Relaxed structures: amorphous B49Si28Zr23 oxynitride with 7% N

A learned potential made each cell by melting and quenching, and DFT then relaxed it at 0 K.

A cell of the glass, with its volume free (B18N4O57Si10Zr8), relaxed in r2SCAN+rVV10:
97
Lattice="10.8685 0 0 0 10.8685 0 0 0 10.8685" pbc="T T T"
Zr 8.843 0.07 0.094
B 3.162 4.031 0.412
B 4.357 7.333 0.433
O 9.222 8.969 0.426
O 3.091 2.628 0.528
O 7.018 10.761 0.745
O 7.118 4.821 0.759
B 8.852 7.717 0.785
N 3.005 7.588 1.016
O 9.587 3.714 1.182
O 5.378 7.069 1.292
B 6.024 0.508 1.405
O 4.84 10.717 1.54
O 9.575 1.045 1.649
N 3.244 4.797 1.665
O 0.882 2.657 1.751
Zr 3.209 9.731 1.764
O 6.2 1.784 1.937
Si 2.345 2.055 1.896
O 8.162 7.339 1.891
Si 10.189 2.479 2.044
Si 2.644 6.341 2.136
O 2.181 0.484 2.192
Zr 6.709 6.04 2.214
O 1.041 6.357 2.515
B 3.906 3.944 2.643
O 5.269 4.109 2.924
N 3.289 2.741 3.16
Si 6.141 2.702 3.245
B 0.283 6.981 3.47
O 10.004 2.68 3.638
O 3.419 6.501 3.584
O 7.539 3.395 3.674
N 3.468 8.956 3.731
O 0.509 8.298 3.798
O 10.138 6.265 4.092
O 6.693 6.382 4.324
B 3.482 7.667 4.316
O 5.698 1.829 4.506
B 2.718 2.743 4.503
Si 8.824 3.072 4.644
O 1.56 3.444 4.703
B 3.235 9.938 4.778
B 10.241 5.319 5.071
Si 0.728 9.059 5.241
O 1.94 10.163 5.194
O 4.282 10.613 5.347
O 9.179 4.493 5.358
B 7.176 6.672 5.447
Si 4.677 1.28 5.607
O 3.286 2.116 5.557
B 1.63 4.465 5.612
O 8.616 1.891 5.725
O 3.493 7.524 5.715
O 10.267 9.83 5.703
O 0.521 5.235 5.811
O 2.81 4.741 6.21
O 1.191 7.877 6.273
O 7.673 6.973 6.548
B 2.448 7.442 6.586
O 7.391 10.085 6.587
Zr 9.112 0.212 6.664
O 5.377 1.543 7.036
O 10.806 1.022 7.756
O 2.704 6.893 7.857
O 5.325 4.931 7.956
Zr 3.302 4.945 8.111
B 7.86 7.153 8.059
Si 7.043 9.765 8.15
O 9.281 7.426 8.248
O 2.079 9.484 8.166
O 1.397 3.986 8.339
Si 4.993 0.975 8.507
B 6.546 4.892 8.486
O 7.046 8.212 8.521
O 5.581 10.337 8.613
O 3.417 1.168 8.708
O 7.501 5.855 8.67
B 0.165 4.074 8.755
O 8.326 10.661 8.782
B 10.494 1.667 8.924
O 10.139 3.002 8.977
O 7.117 3.692 9.006
Zr 1.755 0.218 9.085
O 10.324 5.194 9.211
Si 10.153 6.827 9.439
O 5.735 1.848 9.646
Zr 2.52 8.138 9.645
B 6.919 2.479 9.69
O 0.675 7.465 9.806
O 4.441 7.496 9.963
O 10.751 0.932 10.051
O 3.253 4.654 10.098
O 8.021 2.164 10.396
Zr 8.636 4.328 10.5
O 2.362 9.975 10.661
O 9.226 6.628 10.803

A cell of the glass, with its volume free (B19N5O61Si11Zr9), relaxed in r2SCAN+rVV10:
105
Lattice="11.3444 0 0 0 11.3444 0 0 0 11.3444" pbc="T T T"
O 1.277 0.78 0.012
O 7.133 2.674 0.221
O 4.252 0.579 0.269
B 11.055 3.007 0.53
O 10.068 3.753 1.015
O 5.824 6.319 0.995
B 5.229 0.22 1.106
O 5.738 10.221 1.063
B 0.287 7.423 1.237
B 1.364 1.437 1.259
O 0.769 2.666 1.344
Si 2.727 8.524 1.575
Si 6.606 2.623 1.776
O 10.49 6.966 1.789
O 1.405 7.67 1.977
O 2.464 10.066 2.018
N 5.741 1.175 2.058
O 5.768 4.002 2.056
Si 6.414 5.493 2.274
O 7.492 7.848 2.317
O 1.867 0.932 2.404
O 4.006 8.017 2.372
O 8.002 5.348 2.482
O 7.862 2.604 2.776
Zr 5.84 8.638 2.791
B 2.187 11.034 2.928
Zr 9.429 3.782 2.954
Zr 9.173 7.112 3.207
B 5.576 0.838 3.438
O 5.761 6.283 3.569
O 5.638 10.807 3.741
O 10.395 2.431 3.997
O 9.071 8.91 4.078
O 9.821 5.396 4.265
O 2.234 10.873 4.297
O 5.279 1.747 4.383
O 3.245 3.506 4.42
B 0.273 2.667 4.547
N 0.837 3.994 4.602
O 11.149 7.652 4.628
B 5.341 5.643 4.731
B 6.477 10.183 4.716
O 11.135 10.455 4.665
O 6.24 8.861 4.756
O 5.692 4.324 4.874
B 2.178 4.101 5.041
Si 10.374 9.061 5.003
O 0.95 1.615 5.146
Si 4.658 3.067 5.101
Si 0.994 0.002 5.323
O 7.467 10.917 5.259
Zr 0.14 5.812 5.521
O 4.62 6.343 5.621
O 2.319 4.884 6.22
O 10.04 9.03 6.586
N 4.358 2.767 6.731
Si 7.414 0.034 6.805
O 6.771 1.497 6.813
O 1.536 7.297 6.963
N 0.901 11.063 7.014
O 10.609 5.463 7.168
Zr 3.568 6.776 7.202
O 8.874 0.096 7.468
O 8.811 3.459 7.486
O 6.331 10.354 7.46
Si 5.669 2.282 7.677
O 4.78 8.201 7.837
O 0.712 3.132 7.902
Zr 2.671 3.277 7.893
Zr 10.363 10.299 8.01
B 1.31 0.481 8.119
B 1.225 7.648 8.247
O 6.494 3.57 8.256
O 2.483 1.141 8.411
B 7.851 3.542 8.404
Zr 10.46 4.045 8.537
O 3.652 5.224 8.469
Si 5.939 9.148 8.469
O 11.307 7.89 8.731
O 7.294 8.282 8.75
O 5.152 1.394 8.913
O 2.317 7.659 9.123
O 0.295 0.546 9.181
O 2.503 9.968 9.565
O 8.353 3.619 9.737
O 9.406 9.739 9.678
Zr 3.906 0.113 9.752
B 3.734 4.72 9.777
O 3.148 3.506 9.879
O 11.046 5.445 9.877
N 5.404 9.906 9.925
Si 8.32 8.59 9.98
Si 10.756 7.008 10.059
B 2.589 8.718 10.055
O 9.167 7.239 10.265
B 0.438 1.252 10.372
O 11.032 2.409 10.569
B 7.361 3.717 10.718
O 6.626 4.85 10.705
O 4.325 5.459 10.746
B 6.151 9.704 11.106
O 0.319 7.663 11.23
O 7.344 9.041 11.208
B 5.575 5.525 11.252
O 2.989 8.411 11.318

A cell of the glass, with its volume free (B18N4O59Si10Zr9), relaxed in r2SCAN+rVV10:
100
Lattice="10.8155 0 0 0 10.8155 0 0 0 10.8155" pbc="T T T"
B 3.408 9.014 0.003
Si 1.774 3.723 0.264
O 2.652 5.085 0.396
Zr 4.667 1.371 0.798
O 3.714 7.895 0.775
O 0.366 4.121 0.974
O 9.942 9.34 0.981
O 2.46 2.479 1.054
O 8.627 4.778 1.099
O 6.13 7.848 1.114
Zr 8.152 8.404 1.213
B 4.92 7.547 1.544
O 5.754 2.818 1.556
B 10.652 10.269 1.599
O 10.217 0.754 1.713
Si 9.936 4.316 1.987
O 7.496 10.119 1.99
B 2.277 1.806 2.289
O 1.057 9.959 2.26
B 10.622 1.832 2.438
N 3.428 1.093 2.577
O 9.719 2.849 2.639
B 5.846 3.657 2.606
O 4.696 6.911 2.746
O 5.39 10.756 2.68
O 0.78 7.63 2.77
O 1.083 1.946 2.939
B 6.485 9.921 2.866
O 4.679 4.308 2.994
O 8.895 7.586 2.97
B 1.256 8.879 3.058
O 10.264 5.397 3.157
B 4.17 0.185 3.321
O 6.998 3.91 3.294
Si 10.311 6.972 3.576
Si 4.512 5.698 3.781
O 6.501 8.949 3.835
O 1.81 9.112 4.326
O 3.018 5.86 4.369
O 3.835 10.356 4.472
O 8.994 9.847 4.682
Zr 7.887 8.058 4.937
B 2.544 10.24 4.88
Zr 7.598 4.265 5.133
O 8.078 6.148 5.141
B 8.783 0.297 5.153
O 10.045 0.907 5.215
O 5.461 5.608 5.184
N 10.357 7.59 5.196
O 9.29 3.291 5.509
O 7.652 0.825 5.614
B 2.723 5.326 5.587
N 1.784 0.166 5.788
Zr 0.058 9.622 5.765
O 1.403 5.253 5.936
O 6.296 3.027 6.041
O 1.091 2.534 6.063
Si 10.289 2.26 6.158
B 2.037 1.444 6.391
B 4.974 5.182 6.479
N 3.612 4.818 6.593
Si 6.65 1.602 6.671
O 7.067 8.41 6.799
O 5.411 0.641 6.915
Zr 0.238 6.578 6.993
O 2.884 1.92 7.318
O 9.652 10.034 7.293
O 1.044 8.528 7.442
O 10.527 4.519 7.454
Zr 1.95 3.886 7.65
O 8.114 4.662 7.569
O 5.828 5.293 7.566
O 10.134 1.733 7.706
B 6.338 8.827 7.748
O 3.038 10.086 8.042
O 7.342 1.84 8.14
B 9.381 4.501 8.191
B 6.931 4.942 8.282
O 9.658 6.917 8.333
Si 9.992 0.273 8.463
O 1.741 6.02 8.516
Si 1.701 9.499 8.599
Zr 4.502 0.418 8.667
O 5.599 9.239 8.661
O 0.603 10.587 9.1
O 1.58 3.384 9.521
O 9.459 4.302 9.52
O 8.869 0.346 9.608
Si 7.554 1.31 9.683
O 6.937 4.852 9.658
B 9.555 7.163 9.68
O 4.102 1.96 9.814
O 2.247 8.66 9.973
O 6.223 0.59 10.212
O 8.412 7.654 10.187
Zr 1.763 6.622 10.368
Si 8.166 4.135 10.492
O 10.659 6.88 10.496
O 7.91 2.562 10.636
O 3.903 10.229 10.778

A cell of the glass, with its volume free (B19N5O61Si11Zr9), relaxed in r2SCAN+rVV10:
105
Lattice="11.013 0 0 0 11.013 0 0 0 11.013" pbc="T T T"
Si 8.717 2.629 0.304
O 4.823 9.582 0.255
Zr 6.778 10.346 0.329
Si 1.397 6.201 0.383
B 3.791 10.503 0.45
O 10.801 5.91 0.505
O 7.89 1.329 0.917
O 7.261 8.416 1.127
O 6.037 5.687 1.164
N 1.105 0.738 1.311
B 9.885 6.493 1.279
N 3.633 0.519 1.406
B 2.404 1.274 1.649
O 9.294 3.389 1.601
O 9.936 7.855 1.613
Zr 0.122 10.072 1.709
O 8.884 5.752 1.85
O 1.847 6.279 1.941
B 7.019 1.354 2.043
O 9.127 10.169 1.968
Si 8.568 8.66 2.055
O 2.764 2.499 2.246
N 6.395 0.084 2.297
B 9.376 4.525 2.346
O 6.495 2.512 2.514
B 3.047 6.036 2.584
Zr 6.057 7.031 2.573
N 3.992 7.105 2.818
Zr 4.686 1.688 2.862
O 3.357 4.76 2.914
B 3.894 8.46 3.202
O 5.167 9.081 3.203
B 2.67 3.59 3.338
O 7.966 8.18 3.498
O 2.683 9.068 3.478
O 9.974 4.567 3.554
B 5.873 10.37 3.593
O 0.297 10.015 3.763
O 1.383 3.664 3.856
O 6.399 5.843 4.051
O 4.964 0.292 4.277
O 3.682 2.917 4.31
B 7.886 9.159 4.543
Si 1.751 9.907 4.512
O 6.936 10.082 4.525
Si 0.232 4.502 4.575
O 2.394 0.313 4.863
O 0.744 5.966 5.062
B 6.678 5.338 5.248
O 8.883 9.119 5.451
B 3.776 3.189 5.683
O 6.213 4.113 5.658
O 10.061 1.117 5.949
O 8.161 2.89 5.922
O 10.707 3.705 5.897
N 1.263 9.207 6.042
O 3.266 4.379 6.123
Zr 3.949 0.27 6.188
O 7.517 5.994 6.158
O 4.215 9.245 6.153
Zr 10.301 10.218 6.188
Si 9.667 2.602 6.439
O 5.998 7.756 6.393
O 4.241 2.221 6.484
B 7.109 3.509 6.525
Zr 1.144 7.048 6.683
B 7.128 7.133 6.818
B 5.004 8.515 6.989
B 1.995 9.572 7.321
O 5.764 0.237 7.443
B 3.047 4.772 7.424
O 10.453 6.802 7.544
O 2.556 6.029 7.609
O 2.478 10.806 7.63
O 7.892 7.599 7.842
O 6.977 3.592 7.876
O 9.544 2.729 8.077
O 10.05 9.82 8.073
O 1.995 8.518 8.186
O 4.792 8.494 8.338
O 3.267 3.952 8.48
Si 9.179 6.869 8.528
O 0.231 1.225 8.633
B 5.878 0.482 8.661
B 10.225 2.022 9.007
O 8.781 5.367 8.969
Si 7.456 4.452 9.156
O 6.24 5.434 9.537
Si 9.693 9.469 9.62
O 9.573 7.845 9.772
Zr 3.419 8.291 9.776
O 5.955 0.671 9.91
Si 2.99 3.813 10.071
O 8.298 10.128 10.071
Zr 1.361 0.678 10.173
O 2.438 2.31 10.276
O 9.939 2.079 10.379
O 7.702 3.459 10.408
O 2.805 10.25 10.483
O 1.906 4.89 10.598
O 4.22 6.684 10.577
O 10.893 10.046 10.6
O 1.703 7.612 10.707
Si 5.233 5.461 10.806
O 4.394 4.054 10.857

A cell of the glass, with its volume free (B18N4O57Si10Zr8), relaxed in r2SCAN+rVV10:
97
Lattice="10.9281 0 0 0 10.9281 0 0 0 10.9281" pbc="T T T"
Si 2.029 3.361 0.028
O 7.586 2.323 0.12
O 2.205 6.94 0.32
Zr 10.522 9.542 0.345
B 7.089 3.595 0.402
O 2.328 1.831 0.464
Si 3.777 6.967 0.577
O 4.524 5.526 0.663
Zr 8.562 7.012 0.685
Si 4.726 0.164 0.874
B 2.136 0.609 0.941
O 8.722 8.934 0.938
O 3.155 10.621 0.874
O 5.633 9.817 1.198
O 7.737 4.468 1.264
O 1.611 4.079 1.413
O 6.669 7.223 1.372
O 0.908 0.243 1.527
Si 5.785 8.381 1.964
O 4.844 1.298 2.066
O 10.172 6.442 2.115
O 4.178 7.765 2.076
O 0.546 8.623 2.148
B 0.316 7.295 2.306
O 9.882 0.148 2.752
B 0.289 0.462 2.767
Si 8.189 4.087 2.815
O 9.742 3.746 2.91
Zr 0.542 4.729 2.879
O 1.388 6.625 2.907
B 5.046 1.173 3.386
O 7.285 2.864 3.38
O 6.485 8.871 3.359
Zr 2.487 8.265 3.567
B 6.58 10.178 3.644
O 7.779 5.41 3.69
O 7.705 10.902 3.662
O 0.92 0.934 3.877
O 2.681 10.285 3.853
O 5.373 10.851 3.939
B 9.059 10.864 3.856
O 4.951 2.203 4.271
B 6.665 5.531 4.479
B 1.877 0.252 4.626
O 1.514 4.474 4.566
O 3.333 6.028 4.622
O 6.012 6.705 4.62
Si 6.357 2.912 4.721
O 4.142 8.404 4.936
O 6.058 4.45 5.073
O 1.33 8.243 5.107
O 9.595 10.645 5.066
B 2.361 5.223 5.311
Si 4.576 6.859 5.349
Zr 4.034 10.333 5.826
N 2.231 0.327 5.998
O 7.078 2.223 5.958
O 10.383 7.17 6.004
B 0.629 7.878 6.222
B 9.428 10.769 6.446
O 5.595 0.219 6.736
N 2.232 5.348 6.737
B 9.406 7.146 6.947
O 8.232 0.165 7.027
O 8.267 6.341 6.993
N 4.481 6.584 6.975
Si 6.907 1.071 7.092
O 10.517 10.528 7.179
O 1.093 8.236 7.449
O 0.591 3.612 7.537
B 1.043 4.915 7.526
B 3.215 6.122 7.466
O 3.554 9.553 7.673
Zr 1.426 10.341 7.854
O 9.313 8.042 8.024
O 6.58 8.176 8.205
O 0.413 5.789 8.334
Si 7.882 7.244 8.372
O 6.706 1.82 8.519
Zr 4.628 8.054 8.505
B 0.194 3.124 8.753
O 3.004 6.601 8.751
O 10.079 2.243 8.917
O 1.041 0.909 9.091
B 10.619 1.071 9.424
Zr 1.091 7.297 9.491
O 7.91 6.491 9.782
O 1.147 9.311 9.791
O 0.846 3.548 9.908
Si 6.278 2.078 10.037
O 9.952 0.196 10.209
O 3.424 3.868 10.315
O 5.25 0.885 10.46
O 4.548 7.944 10.472
N 5.827 3.683 10.599
O 10.389 7.515 10.653
B 4.591 4.384 10.833

A cell of the glass, with its volume free (B19N5O61Si11Zr9), relaxed in r2SCAN+rVV10:
105
Lattice="11.3516 0 0 0 11.3516 0 0 0 11.3516" pbc="T T T"
B 9.786 1.944 0.12
O 10.661 8.125 0.155
Zr 6.625 1.555 0.539
O 6.367 3.476 0.722
O 5.695 7.486 0.931
Zr 5.696 9.471 0.918
O 7.384 10.841 0.865
O 9.635 2.882 1.089
B 10.701 8.993 1.147
B 4.867 6.491 1.34
O 3.5 6.638 1.285
O 0.181 10.105 1.334
Si 2.2 5.679 1.379
O 5.032 0.917 1.569
B 6.183 4.261 1.834
O 5.391 5.341 1.846
O 10.95 4.626 1.878
O 4.036 9.476 2.042
B 10.295 3.476 2.125
O 0.963 6.523 2.064
O 2.473 4.362 2.23
B 11.112 5.905 2.292
N 9.8 9.195 2.392
B 10.687 10.423 2.406
O 1.231 1.924 2.619
B 4.345 1.154 2.74
O 7.477 1.612 2.668
O 10.026 6.54 2.812
O 3.807 2.374 2.999
O 6.788 3.905 3.019
N 10.314 0.217 3.086
Si 2.338 3.043 3.103
O 6.283 9.965 3.052
Zr 8.131 11.026 3.097
O 10.306 2.883 3.37
Si 4.656 10.003 3.409
Si 11.263 1.549 3.543
B 7.241 2.73 3.51
Si 9.625 7.914 3.526
O 4.256 0.197 3.73
O 8.069 7.935 3.967
O 1.868 3.527 4.58
O 4.295 9.052 4.641
O 7.393 2.659 4.862
O 10.424 8.101 4.951
N 7.874 0.011 5.095
O 0.48 1.409 5.074
B 7.409 7.449 5.068
O 0.175 5.925 5.228
O 7.207 6.148 5.379
B 11.036 7.162 5.717
Si 1.252 2.666 5.817
Si 7.877 1.518 5.896
O 6.826 8.348 5.952
O 4.547 4.897 6.136
Si 3.905 9.184 6.199
B 0.841 5.943 6.474
O 2.331 9.287 6.484
Zr 6.843 10.273 6.577
O 9.186 2.014 6.655
O 0.057 3.362 6.7
Zr 5.72 6.289 6.747
O 2.456 2.483 6.854
O 2.064 5.613 6.908
O 4.163 7.666 6.864
O 4.88 10.275 6.881
O 6.75 1.239 7.111
N 0.16 7.125 7.109
Si 10.362 2.538 7.628
Zr 3.665 3.887 7.618
Zr 2.137 7.684 7.723
O 7.821 10.337 8.22
O 5.856 4.949 8.298
O 10.999 1.24 8.361
O 4.728 2.361 8.396
Si 6.229 1.898 8.559
O 6.791 7.332 8.644
B 7.073 4.483 8.706
O 9.839 3.517 8.777
B 8.096 6.804 8.847
O 0.723 9.1 8.806
O 7.231 3.136 8.909
N 8.227 5.369 8.865
O 9.075 7.705 8.964
B 9.575 4.813 9.115
O 2.91 9.434 9.195
O 3.067 4.883 9.251
B 1.632 9.98 9.311
O 4.903 8.38 9.39
B 6.253 8.258 9.523
O 1.684 6.816 9.579
Zr 10.94 7.512 9.6
O 10.542 5.568 9.673
Si 11.197 0.488 9.786
O 6.464 0.864 9.829
B 4.129 9.442 9.849
O 1.346 11.197 9.809
B 2.202 5.585 10.007
O 10.085 10.663 9.993
Zr 8.125 10.743 10.113
O 6.97 8.978 10.434
O 4.511 10.257 10.817
O 8.627 1.362 11.015
O 11.013 1.57 10.994
O 1.822 5.179 11.249
